Relaxed structures from a DFT study of B in place of Al paired with O in place of N at the 180° domain wall on (10-10) in wurtzite AlN

They can include metastable forms and reference structures, such as a clean host or a free molecule. Learned potentials proposed many of the starting structures, and made any amorphous part.

The defect with the wall at one place (Al107BN107O, charge +1), relaxed in r2SCAN+rVV10:
216
Lattice="9.9454 0 0 0 9.3111 0 -0.0006 1.5534 24.2525" pbc="T T T"
N 2.709 2.242 0.931
Al 4.63 2.243 0.944
N 7.682 2.242 0.927
Al 9.604 2.243 0.939
N 2.708 5.346 0.926
Al 4.629 5.346 0.939
N 7.683 5.346 0.916
Al 9.605 5.346 0.925
N 2.709 8.449 0.931
Al 4.63 8.449 0.944
N 7.682 8.449 0.926
Al 9.604 8.448 0.938
N 0.239 0.69 1.805
Al 2.128 0.69 1.801
N 5.213 0.69 1.808
Al 7.102 0.69 1.799
N 0.239 3.797 1.801
Al 2.128 3.795 1.799
N 5.214 3.795 1.806
Al 7.102 3.796 1.796
N 0.239 6.895 1.802
Al 2.128 6.896 1.799
N 5.213 6.896 1.806
Al 7.103 6.896 1.796
N 2.719 0.69 3.599
Al 4.617 0.69 3.609
N 7.692 0.69 3.597
Al 9.589 0.69 3.608
N 2.719 3.795 3.597
Al 4.617 3.795 3.608
N 7.692 3.795 3.595
Al 9.59 3.796 3.605
N 2.719 6.897 3.597
Al 4.617 6.897 3.608
N 7.692 6.897 3.595
Al 9.589 6.896 3.606
N 0.233 2.243 4.497
Al 2.13 2.243 4.49
N 5.206 2.243 4.498
Al 7.103 2.243 4.489
N 0.233 5.346 4.5
Al 2.13 5.346 4.491
N 5.206 5.346 4.499
Al 7.103 5.346 4.49
N 0.233 8.448 4.498
Al 2.13 8.449 4.491
N 5.206 8.449 4.499
Al 7.104 8.449 4.49
N 2.726 2.243 6.289
Al 4.615 2.242 6.298
N 7.699 2.243 6.288
Al 9.588 2.243 6.299
N 2.726 5.347 6.291
Al 4.615 5.346 6.3
N 7.699 5.346 6.29
Al 9.588 5.346 6.302
N 2.725 8.449 6.29
Al 4.615 8.449 6.3
N 7.699 8.449 6.29
Al 9.588 8.449 6.301
N 0.222 0.691 7.17
Al 2.143 0.691 7.157
N 5.197 0.69 7.166
Al 7.117 0.691 7.157
N 0.222 3.794 7.171
Al 2.143 3.794 7.158
N 5.197 3.794 7.167
Al 7.117 3.794 7.157
N 0.22 6.898 7.176
Al 2.142 6.898 7.161
N 5.197 6.898 7.17
Al 7.118 6.898 7.16
Al 0.323 0.692 9.047
N 2.242 0.691 9.042
Al 5.295 0.691 9.041
N 7.216 0.691 9.043
Al 0.323 3.793 9.048
N 2.242 3.794 9.042
Al 5.295 3.794 9.041
N 7.216 3.794 9.044
N 2.241 6.898 9.046
Al 5.295 6.898 9.045
N 7.217 6.898 9.049
Al 0.321 6.898 9.055
Al 2.824 2.243 9.901
N 4.714 2.242 9.919
Al 7.798 2.243 9.903
N 9.687 2.242 9.932
Al 2.824 5.345 9.902
N 4.714 5.345 9.92
Al 7.798 5.344 9.906
N 9.686 5.341 9.934
Al 2.823 8.451 9.902
N 4.714 8.451 9.92
Al 7.798 8.453 9.906
N 9.686 8.455 9.933
Al 0.343 2.243 11.722
N 2.237 2.243 11.71
Al 5.313 2.243 11.704
N 7.209 2.243 11.715
Al 0.339 5.337 11.724
N 2.235 5.342 11.712
Al 5.313 5.345 11.706
N 7.211 5.34 11.72
Al 0.339 8.459 11.724
N 2.235 8.454 11.711
Al 5.313 8.452 11.707
N 7.211 8.456 11.72
Al 2.824 3.792 12.597
N 4.726 3.792 12.611
Al 7.798 3.789 12.604
Al 2.824 6.898 12.59
N 4.723 6.898 12.601
Al 7.8 6.898 12.595
N 9.696 6.898 12.608
Al 2.824 10.004 12.597
N 4.726 10.005 12.611
Al 7.798 10.008 12.604
N 9.695 3.778 12.651
N 9.695 10.018 12.651
Al 0.352 3.787 14.444
N 2.239 3.794 14.4
Al 5.304 3.791 14.393
N 7.217 3.771 14.429
Al 0.346 6.899 14.387
N 2.243 6.898 14.392
Al 5.311 6.898 14.383
N 7.209 6.899 14.398
Al 0.352 10.01 14.444
N 2.239 10.002 14.399
Al 5.304 10.006 14.393
N 7.217 10.026 14.428
Al 2.768 2.243 15.301
N 4.698 2.243 15.308
Al 7.861 2.243 15.273
Al 2.832 5.349 15.279
N 4.731 5.345 15.285
N 9.694 5.35 15.284
Al 7.806 5.351 15.277
Al 2.832 8.448 15.279
Al 7.806 8.446 15.277
N 9.694 8.447 15.284
N 4.731 8.452 15.285
N 9.75 2.243 15.502
B 0.369 2.242 17.064
N 2.028 2.243 17.071
Al 5.235 2.243 17.073
O 7.179 2.242 17.072
Al 0.349 5.313 17.053
N 2.237 5.345 17.071
Al 5.304 5.341 17.072
N 7.221 5.316 17.077
Al 0.349 8.485 17.053
N 2.237 8.451 17.071
Al 5.304 8.456 17.072
N 7.221 8.48 17.077
N 9.748 3.614 17.854
N 9.697 6.898 17.943
N 9.748 10.182 17.854
Al 2.764 3.778 17.955
N 4.697 3.776 17.951
Al 7.86 3.806 17.969
Al 2.826 6.898 17.965
N 4.731 6.899 17.959
Al 7.801 6.899 17.963
Al 2.764 10.019 17.955
N 4.698 10.02 17.952
Al 7.86 9.992 17.969
Al 0.348 3.753 19.721
N 2.236 3.789 19.749
N 7.214 3.777 19.712
Al 0.342 6.899 19.741
N 2.239 6.899 19.749
N 7.208 6.899 19.743
Al 0.348 10.045 19.722
N 2.236 10.009 19.749
N 7.214 10.02 19.713
Al 5.3 3.791 19.753
Al 5.309 6.899 19.759
Al 5.299 10.007 19.754
N 4.727 2.243 20.646
N 9.69 2.243 20.646
Al 2.825 5.345 20.643
N 4.724 5.342 20.638
Al 7.799 5.343 20.632
N 9.694 5.324 20.596
Al 2.825 8.452 20.643
N 4.724 8.456 20.638
Al 7.799 8.455 20.633
N 9.694 8.473 20.596
Al 2.83 2.243 20.653
Al 7.803 2.243 20.651
N 2.227 2.243 22.435
N 7.197 2.244 22.427
Al 0.335 5.339 22.427
N 2.224 5.345 22.426
Al 5.31 5.345 22.449
N 7.2 5.341 22.416
Al 0.335 8.458 22.427
N 2.224 8.452 22.426
Al 5.31 8.453 22.449
N 7.2 8.456 22.416
Al 0.34 2.243 22.452
Al 5.309 2.243 22.457
Al 2.807 3.797 23.311
N 4.728 3.796 23.31
Al 7.781 3.795 23.307
N 9.699 3.797 23.302
Al 2.804 6.899 23.305
N 4.728 6.899 23.303
Al 7.779 6.899 23.295
N 9.698 6.899 23.279
Al 2.807 10.001 23.311
N 4.728 10.001 23.31
Al 7.781 10.003 23.307
N 9.699 10.001 23.302

The defect with the wall at one place (Al107BN107O, charge +1), relaxed in r2SCAN+rVV10:
216
Lattice="9.9454 0 0 0 9.3111 0 -0.0006 1.5534 24.2525" pbc="T T T"
Al 4.644 2.241 0.95
N 2.723 5.346 0.947
Al 4.644 5.345 0.947
N 2.723 8.448 0.948
Al 4.644 8.448 0.948
N 2.722 2.241 0.951
N 7.699 2.241 0.958
Al 9.618 2.241 0.965
N 7.698 5.346 0.952
Al 9.617 5.347 0.956
N 7.698 8.448 0.952
Al 9.617 8.447 0.956
N 0.252 0.683 1.844
Al 2.141 0.687 1.809
N 5.227 0.689 1.826
Al 7.117 0.687 1.813
N 0.252 3.8 1.844
Al 2.141 3.795 1.809
N 5.227 3.794 1.825
Al 7.117 3.795 1.813
N 0.252 6.897 1.842
Al 2.142 6.897 1.808
N 5.226 6.897 1.825
Al 7.114 6.897 1.81
N 2.727 0.685 3.619
Al 4.626 0.688 3.61
N 7.707 0.684 3.627
Al 9.601 0.68 3.636
N 2.727 3.798 3.619
Al 4.626 3.795 3.61
N 7.707 3.799 3.627
Al 9.601 3.803 3.635
N 2.731 6.897 3.616
Al 4.628 6.897 3.611
N 7.702 6.897 3.622
Al 9.595 6.897 3.631
N 0.245 2.241 4.517
Al 2.143 2.241 4.499
N 5.216 2.241 4.506
Al 7.115 2.241 4.501
N 5.219 5.345 4.513
Al 7.119 5.348 4.511
Al 2.139 5.35 4.505
Al 2.139 8.444 4.505
N 5.219 8.449 4.513
Al 7.119 8.446 4.511
N 0.238 5.366 4.567
N 0.238 8.428 4.567
N 2.731 2.242 6.299
Al 4.627 2.242 6.289
N 7.699 2.242 6.307
Al 9.596 2.242 6.295
Al 4.619 5.343 6.29
N 2.717 5.351 6.307
N 7.709 5.361 6.332
N 2.717 8.443 6.307
N 7.709 8.433 6.332
Al 4.619 8.451 6.29
Al 9.602 5.356 6.366
Al 9.602 8.439 6.366
N 0.248 0.694 7.192
Al 2.14 0.695 7.184
N 5.21 0.688 7.192
Al 7.106 0.69 7.188
N 0.248 3.789 7.192
Al 2.14 3.789 7.184
N 5.21 3.796 7.192
Al 7.106 3.793 7.189
Al 2.18 6.897 7.211
N 5.205 6.897 7.183
Al 7.082 6.897 7.179
N 0.229 6.897 7.447
Al 9.605 0.645 8.955
N 2.711 0.685 8.983
Al 4.617 0.694 8.979
N 7.712 0.666 8.98
N 2.711 3.798 8.983
Al 4.617 3.789 8.979
N 7.712 3.818 8.98
Al 9.605 3.838 8.955
B 0.122 6.897 8.976
N 2.78 6.897 8.979
Al 4.656 6.897 8.979
O 7.461 6.897 8.98
N 0.228 5.563 9.743
N 0.228 8.232 9.743
N 0.23 2.242 9.849
Al 2.131 2.242 9.875
N 5.22 2.242 9.864
Al 7.12 2.242 9.867
N 5.207 5.337 9.874
Al 7.085 5.335 9.876
Al 2.178 5.366 9.862
Al 2.178 8.428 9.862
N 5.207 8.457 9.874
Al 7.085 8.46 9.876
Al 9.593 2.242 11.646
N 7.711 5.363 11.629
Al 9.604 5.4 11.62
N 7.711 8.432 11.629
Al 9.604 8.395 11.62
N 2.731 2.242 11.655
Al 4.633 2.242 11.665
N 7.7 2.242 11.652
N 2.719 5.35 11.651
Al 4.622 5.345 11.671
N 2.719 8.445 11.651
Al 4.622 8.45 11.671
N 0.238 3.82 12.493
Al 2.138 3.795 12.545
N 5.22 3.797 12.549
Al 7.116 3.799 12.544
N 0.238 9.975 12.493
Al 2.138 10 12.545
N 5.22 9.998 12.549
Al 7.116 9.996 12.544
N 0.25 6.897 12.554
Al 2.141 6.898 12.562
N 5.213 6.897 12.553
Al 7.107 6.897 12.556
N 2.737 3.796 14.33
N 7.716 3.799 14.327
Al 9.604 3.804 14.331
N 2.742 6.898 14.341
N 7.712 6.898 14.335
N 2.737 9.999 14.33
N 7.716 9.997 14.327
Al 9.603 9.992 14.331
Al 4.629 3.794 14.357
Al 4.63 6.898 14.365
Al 9.6 6.898 14.36
Al 4.629 10.001 14.357
N 0.239 2.242 15.182
Al 2.159 2.242 15.206
N 5.213 2.242 15.211
Al 7.136 2.242 15.207
N 0.24 5.344 15.208
Al 2.159 5.345 15.216
N 5.212 5.344 15.217
Al 7.131 5.345 15.216
N 0.24 8.451 15.208
Al 2.159 8.45 15.216
N 5.212 8.451 15.217
Al 7.131 8.451 15.216
Al 0.332 2.242 17.084
N 2.253 2.243 17.079
Al 5.313 2.242 17.098
N 7.234 2.243 17.082
Al 0.336 5.345 17.098
N 2.257 5.346 17.088
Al 5.31 5.345 17.103
N 7.231 5.346 17.089
N 7.231 8.45 17.089
Al 0.336 8.451 17.098
N 2.257 8.45 17.088
Al 5.31 8.45 17.104
Al 2.837 3.792 17.956
N 4.726 3.792 17.965
Al 7.812 3.793 17.958
N 9.7 3.792 17.961
Al 2.838 6.898 17.959
N 4.727 6.898 17.967
Al 7.811 6.898 17.96
N 9.7 6.898 17.964
Al 2.837 10.004 17.956
N 4.726 10.004 17.965
Al 7.812 10.003 17.958
N 9.7 10.005 17.961
Al 0.35 3.793 19.765
N 2.247 3.793 19.755
Al 5.322 3.794 19.767
N 7.22 3.794 19.756
Al 0.35 6.898 19.767
N 2.247 6.898 19.756
Al 5.323 6.898 19.768
N 7.22 6.898 19.758
Al 0.35 10.004 19.765
N 2.247 10.003 19.755
Al 5.322 10.003 19.767
N 7.22 10.003 19.756
Al 2.836 2.243 20.649
Al 2.836 5.345 20.649
Al 2.836 8.451 20.648
Al 7.809 8.45 20.65
N 4.734 2.243 20.658
Al 7.809 2.243 20.651
N 9.706 2.243 20.66
N 4.734 5.346 20.658
Al 7.809 5.345 20.651
N 9.706 5.345 20.658
N 4.733 8.45 20.657
N 9.706 8.451 20.657
N 2.24 2.243 22.448
N 2.24 5.346 22.448
N 2.24 8.45 22.447
N 7.214 8.45 22.449
Al 0.351 2.243 22.462
Al 5.325 2.243 22.459
N 7.214 2.244 22.452
Al 0.351 5.346 22.462
Al 5.325 5.346 22.459
N 7.214 5.345 22.451
Al 0.351 8.45 22.459
Al 5.324 8.45 22.458
Al 2.821 3.795 23.317
N 4.742 3.795 23.327
Al 7.798 3.795 23.323
N 9.719 3.795 23.338
Al 2.822 6.898 23.314
N 4.743 6.898 23.325
Al 7.796 6.898 23.319
N 9.717 6.899 23.331
Al 2.822 10.002 23.315
N 4.743 10.002 23.326
Al 7.796 10.002 23.319
N 9.717 10.001 23.332

The defect with the wall at one place (Al107BN107O, charge +1), relaxed in r2SCAN+rVV10:
216
Lattice="9.9454 0 0 0 9.3111 0 -0.0006 1.5534 24.2525" pbc="T T T"
N 2.711 2.243 0.942
Al 4.632 2.243 0.946
N 7.684 2.243 0.942
Al 9.605 2.243 0.948
N 2.711 5.345 0.941
Al 4.632 5.345 0.946
N 7.684 5.345 0.941
Al 9.605 5.345 0.947
N 2.711 8.45 0.94
Al 4.632 8.45 0.945
N 7.684 8.45 0.94
Al 9.605 8.45 0.945
N 0.241 0.69 1.822
Al 2.13 0.69 1.803
N 5.214 0.69 1.819
Al 7.103 0.69 1.803
N 0.24 3.794 1.826
Al 2.13 3.794 1.806
N 5.214 3.794 1.821
Al 7.104 3.794 1.807
N 0.241 6.898 1.821
Al 2.13 6.898 1.803
N 5.214 6.898 1.819
Al 7.103 6.898 1.803
N 2.72 0.69 3.61
Al 4.617 0.69 3.611
N 7.693 0.69 3.611
Al 9.59 0.689 3.616
N 2.719 3.794 3.613
Al 4.617 3.794 3.614
N 7.694 3.794 3.616
Al 9.591 3.794 3.623
N 2.72 6.898 3.609
Al 4.617 6.898 3.611
N 7.693 6.899 3.611
Al 9.59 6.899 3.615
N 0.232 2.237 4.521
Al 2.13 2.24 4.496
N 5.206 2.24 4.511
Al 7.104 2.24 4.497
Al 2.13 5.348 4.495
N 5.206 5.348 4.511
Al 7.104 5.348 4.497
N 0.232 5.351 4.521
N 0.233 8.45 4.519
Al 2.131 8.45 4.495
N 5.205 8.45 4.511
Al 7.102 8.45 4.494
N 2.723 2.236 6.302
Al 4.613 2.24 6.303
N 7.699 2.237 6.307
Al 9.588 2.235 6.319
Al 4.613 5.349 6.303
N 2.723 5.353 6.302
N 7.699 5.351 6.307
Al 9.588 5.353 6.319
N 2.724 8.45 6.303
Al 4.613 8.45 6.303
N 7.699 8.45 6.301
Al 9.586 8.45 6.312
N 0.21 0.677 7.217
Al 2.135 0.688 7.166
N 5.201 0.688 7.182
Al 7.117 0.685 7.163
N 0.225 3.794 7.174
Al 2.145 3.795 7.155
N 5.194 3.794 7.169
Al 7.114 3.795 7.154
N 0.21 6.912 7.216
Al 2.135 6.901 7.166
N 5.201 6.9 7.182
Al 7.117 6.903 7.163
Al 5.285 0.686 9.046
Al 0.333 3.795 9.041
N 2.251 3.795 9.04
Al 5.294 3.795 9.037
N 7.214 3.795 9.044
Al 5.285 6.903 9.046
Al 0.345 0.68 9.1
N 2.25 0.691 9.051
N 7.223 0.667 9.071
Al 0.345 6.909 9.099
N 2.25 6.899 9.051
N 7.223 6.923 9.071
Al 2.834 2.247 9.897
N 4.722 2.241 9.913
Al 7.808 2.246 9.889
N 9.687 2.245 9.91
Al 2.834 5.343 9.897
N 4.722 5.348 9.913
Al 7.808 5.344 9.889
N 9.687 5.344 9.91
Al 2.773 8.45 9.922
N 4.689 8.45 9.937
Al 7.864 8.451 9.881
N 9.744 8.45 10.128
Al 0.352 2.209 11.681
N 2.237 2.242 11.695
Al 5.309 2.238 11.7
N 7.223 2.213 11.697
N 2.237 5.348 11.695
Al 0.352 5.381 11.681
Al 5.309 5.352 11.7
N 7.223 5.378 11.697
B 0.375 8.45 11.7
N 2.029 8.45 11.698
Al 5.242 8.451 11.701
O 7.18 8.451 11.695
N 9.75 7.08 12.479
N 9.75 9.821 12.479
Al 2.826 3.795 12.587
N 4.733 3.795 12.581
Al 7.801 3.795 12.583
N 9.699 3.795 12.566
Al 2.766 6.915 12.578
N 4.7 6.917 12.575
Al 7.86 6.89 12.589
Al 2.765 9.987 12.578
N 4.7 9.984 12.575
Al 7.86 10.012 12.589
Al 0.353 6.941 14.345
N 7.218 6.917 14.335
Al 0.353 9.961 14.345
N 7.218 9.985 14.334
Al 0.346 3.795 14.364
N 2.242 3.795 14.372
Al 5.313 3.795 14.381
N 7.211 3.795 14.365
N 2.239 6.905 14.372
Al 5.305 6.903 14.375
N 2.239 9.996 14.372
Al 5.305 9.998 14.375
N 9.697 2.221 15.22
N 9.697 5.369 15.22
Al 2.826 2.241 15.271
N 4.728 2.238 15.26
Al 7.799 2.24 15.26
Al 2.826 5.349 15.271
N 4.728 5.352 15.26
Al 7.799 5.351 15.26
Al 2.831 8.451 15.281
N 4.73 8.451 15.268
Al 7.803 8.451 15.279
N 9.694 8.451 15.269
Al 0.337 2.235 17.044
N 7.212 2.238 17.044
Al 0.337 5.355 17.044
N 7.212 5.352 17.043
N 2.235 2.241 17.052
Al 5.311 2.242 17.065
N 2.235 5.349 17.052
Al 5.311 5.349 17.065
Al 0.342 8.451 17.069
N 2.239 8.451 17.06
Al 5.31 8.451 17.073
N 7.208 8.451 17.054
Al 7.797 3.795 17.949
N 9.695 3.795 17.929
N 9.695 6.898 17.95
Al 2.821 3.795 17.957
N 4.723 3.795 17.95
Al 2.824 6.898 17.964
N 4.722 6.898 17.956
Al 7.798 6.899 17.961
Al 2.824 10.004 17.964
N 4.722 10.004 17.957
Al 7.798 10.003 17.961
N 9.695 10.004 17.95
Al 0.334 3.795 19.743
N 2.233 3.795 19.744
N 7.209 3.795 19.739
N 2.234 6.899 19.75
N 7.207 6.899 19.747
N 2.234 10.003 19.75
N 7.207 10.003 19.747
Al 5.307 3.796 19.754
Al 0.335 6.898 19.755
Al 5.307 6.899 19.759
Al 0.335 10.004 19.755
Al 5.307 10.003 19.759
Al 2.824 2.245 20.646
N 4.721 2.245 20.648
Al 7.798 2.245 20.644
N 9.693 2.246 20.643
Al 2.824 5.346 20.646
N 4.721 5.346 20.648
Al 7.798 5.346 20.644
N 9.693 5.345 20.643
Al 2.824 8.451 20.648
N 4.721 8.451 20.649
Al 7.798 8.451 20.647
N 9.694 8.451 20.646
N 2.226 2.244 22.439
N 7.2 2.245 22.437
N 2.226 5.347 22.439
N 7.2 5.346 22.437
N 2.226 8.451 22.44
N 7.2 8.451 22.439
Al 0.337 2.245 22.45
Al 5.31 2.244 22.453
Al 0.337 5.346 22.45
Al 5.311 5.347 22.453
Al 0.338 8.451 22.452
Al 5.31 8.451 22.454
Al 2.809 3.796 23.313
N 4.729 3.796 23.319
Al 7.782 3.796 23.313
N 9.702 3.796 23.319
Al 2.808 6.898 23.312
N 4.729 6.898 23.318
Al 7.782 6.898 23.312
N 9.703 6.898 23.318
Al 2.809 10.003 23.311
N 4.73 10.003 23.317
Al 7.782 10.003 23.311
N 9.702 10.004 23.316

The defect with the wall at one place (Al107BN107O, charge +1), relaxed in r2SCAN+rVV10:
216
Lattice="9.9454 0 0 0 9.3111 0 -0.0006 1.5534 24.2525" pbc="T T T"
N 2.713 2.243 0.943
Al 4.634 2.242 0.946
N 7.686 2.242 0.941
Al 9.607 2.243 0.948
N 2.713 5.345 0.943
Al 4.634 5.345 0.946
N 7.686 5.345 0.941
Al 9.607 5.345 0.948
N 2.713 8.45 0.941
Al 4.634 8.45 0.944
N 7.686 8.45 0.939
Al 9.607 8.45 0.945
N 0.243 0.69 1.823
Al 2.132 0.69 1.806
N 5.216 0.69 1.819
Al 7.105 0.69 1.804
N 0.242 3.794 1.828
Al 2.132 3.794 1.809
N 5.216 3.794 1.822
Al 7.106 3.794 1.806
N 0.243 6.898 1.823
Al 2.132 6.898 1.805
N 5.216 6.898 1.819
Al 7.105 6.898 1.803
N 2.721 0.689 3.612
Al 4.617 0.69 3.61
N 7.694 0.69 3.611
Al 9.59 0.689 3.616
N 2.72 3.794 3.618
Al 4.617 3.794 3.613
N 7.696 3.794 3.615
Al 9.592 3.794 3.624
N 2.721 6.899 3.612
Al 4.617 6.898 3.61
N 7.694 6.898 3.61
Al 9.59 6.899 3.615
N 0.234 2.236 4.524
Al 2.133 2.239 4.505
N 5.208 2.24 4.512
Al 7.108 2.241 4.5
Al 2.133 5.349 4.505
N 5.208 5.348 4.511
Al 7.108 5.347 4.5
N 0.234 5.352 4.524
N 0.233 8.449 4.523
Al 2.133 8.45 4.503
N 5.207 8.449 4.511
Al 7.106 8.45 4.498
N 2.716 2.234 6.312
Al 4.617 2.24 6.297
N 7.695 2.238 6.307
Al 9.596 2.232 6.317
Al 4.617 5.348 6.297
N 2.716 5.354 6.312
N 7.695 5.35 6.307
Al 9.596 5.356 6.317
N 2.719 8.45 6.307
Al 4.617 8.45 6.296
N 7.69 8.45 6.306
Al 9.59 8.45 6.313
N 0.228 0.672 7.248
Al 2.125 0.682 7.2
N 5.204 0.687 7.207
Al 7.101 0.691 7.182
N 0.234 3.794 7.201
Al 2.127 3.794 7.184
N 5.206 3.794 7.194
Al 7.101 3.794 7.178
N 0.228 6.916 7.248
Al 2.125 6.906 7.2
N 5.204 6.901 7.207
Al 7.101 6.897 7.182
N 2.713 0.668 9.014
Al 4.6 0.693 8.99
N 7.701 0.684 9.002
N 2.73 3.794 8.984
Al 4.614 3.794 8.983
N 7.699 3.794 8.982
Al 9.589 3.794 8.988
N 2.713 6.92 9.013
Al 4.6 6.896 8.99
N 7.701 6.904 9.002
Al 9.592 0.675 9.056
Al 9.592 6.913 9.056
Al 2.143 2.245 9.845
Al 7.112 2.247 9.834
Al 2.143 5.343 9.845
Al 7.112 5.342 9.834
Al 7.098 8.45 9.789
N 0.225 2.247 9.854
N 5.197 2.24 9.853
N 0.225 5.341 9.854
N 5.197 5.348 9.853
Al 2.076 8.45 9.899
N 5.216 8.45 9.871
N 0.17 8.45 10.075
Al 0.333 2.205 11.711
N 2.244 2.241 11.725
Al 5.288 2.237 11.723
N 7.23 2.21 11.716
N 2.244 5.348 11.725
Al 0.333 5.384 11.711
Al 5.288 5.352 11.723
N 7.23 5.379 11.716
B 0.409 8.45 11.716
Al 5.219 8.45 11.715
O 7.178 8.45 11.715
N 2.059 8.45 11.778
N 9.749 7.087 12.469
N 9.749 9.813 12.469
Al 2.827 3.795 12.583
N 4.723 3.795 12.583
Al 7.803 3.795 12.572
N 9.689 3.794 12.568
Al 2.778 6.904 12.59
N 4.691 6.916 12.574
Al 7.867 6.9 12.568
Al 2.778 9.996 12.59
N 4.691 9.984 12.574
Al 7.867 10 12.568
Al 0.355 6.942 14.345
N 7.223 6.917 14.324
Al 0.355 9.959 14.345
N 7.223 9.983 14.324
Al 0.349 3.795 14.366
N 2.243 3.795 14.374
Al 5.317 3.795 14.383
N 7.212 3.795 14.359
N 2.24 6.902 14.382
Al 5.313 6.903 14.377
N 2.24 9.999 14.382
Al 5.313 9.997 14.377
N 9.698 2.22 15.217
N 9.698 5.37 15.217
Al 2.826 2.242 15.274
N 4.731 2.237 15.258
Al 7.8 2.238 15.252
Al 2.826 5.347 15.274
N 4.731 5.353 15.258
Al 7.8 5.352 15.252
Al 2.832 8.45 15.282
N 4.733 8.45 15.265
Al 7.805 8.45 15.272
N 9.696 8.45 15.268
Al 0.339 2.235 17.043
N 7.215 2.237 17.039
Al 0.339 5.355 17.043
N 7.215 5.352 17.038
N 7.211 8.45 17.049
N 2.237 2.242 17.055
Al 5.314 2.241 17.064
N 2.237 5.348 17.055
Al 5.315 5.349 17.064
Al 0.344 8.45 17.068
N 2.241 8.45 17.063
Al 5.313 8.45 17.072
N 4.726 3.795 17.948
Al 7.799 3.795 17.945
N 9.697 3.795 17.927
N 9.697 6.897 17.949
N 9.697 10.004 17.949
Al 2.824 3.795 17.958
Al 2.826 6.897 17.964
N 4.725 6.897 17.955
Al 7.8 6.899 17.957
Al 2.826 10.004 17.964
N 4.725 10.003 17.955
Al 7.8 10.002 17.958
Al 0.336 3.795 19.742
N 2.235 3.795 19.745
N 7.211 3.795 19.736
N 7.21 6.899 19.744
N 7.21 10.002 19.744
Al 5.31 3.795 19.753
Al 0.337 6.897 19.754
N 2.236 6.898 19.75
Al 5.31 6.898 19.758
Al 0.337 10.004 19.754
N 2.236 10.003 19.75
Al 5.31 10.003 19.758
Al 2.826 2.245 20.647
N 4.723 2.245 20.647
Al 7.8 2.245 20.642
N 9.695 2.246 20.642
Al 2.826 5.346 20.647
N 4.723 5.345 20.648
Al 7.8 5.346 20.642
N 9.695 5.344 20.642
Al 2.826 8.45 20.648
N 4.723 8.45 20.649
Al 7.8 8.45 20.645
N 9.696 8.45 20.645
Al 0.339 2.245 22.45
N 2.228 2.244 22.439
N 7.202 2.244 22.436
Al 0.339 5.346 22.45
N 2.228 5.346 22.439
N 7.202 5.346 22.436
N 2.228 8.45 22.441
N 7.202 8.45 22.438
Al 5.312 2.244 22.452
Al 5.312 5.346 22.452
Al 0.34 8.45 22.452
Al 5.312 8.45 22.453
Al 2.81 3.795 23.314
N 4.731 3.795 23.319
Al 7.784 3.795 23.312
N 9.705 3.795 23.319
Al 2.81 6.898 23.313
N 4.731 6.898 23.319
Al 7.784 6.898 23.311
N 9.705 6.898 23.318
Al 2.81 10.003 23.312
N 4.732 10.003 23.317
Al 7.784 10.003 23.31
N 9.705 10.003 23.316
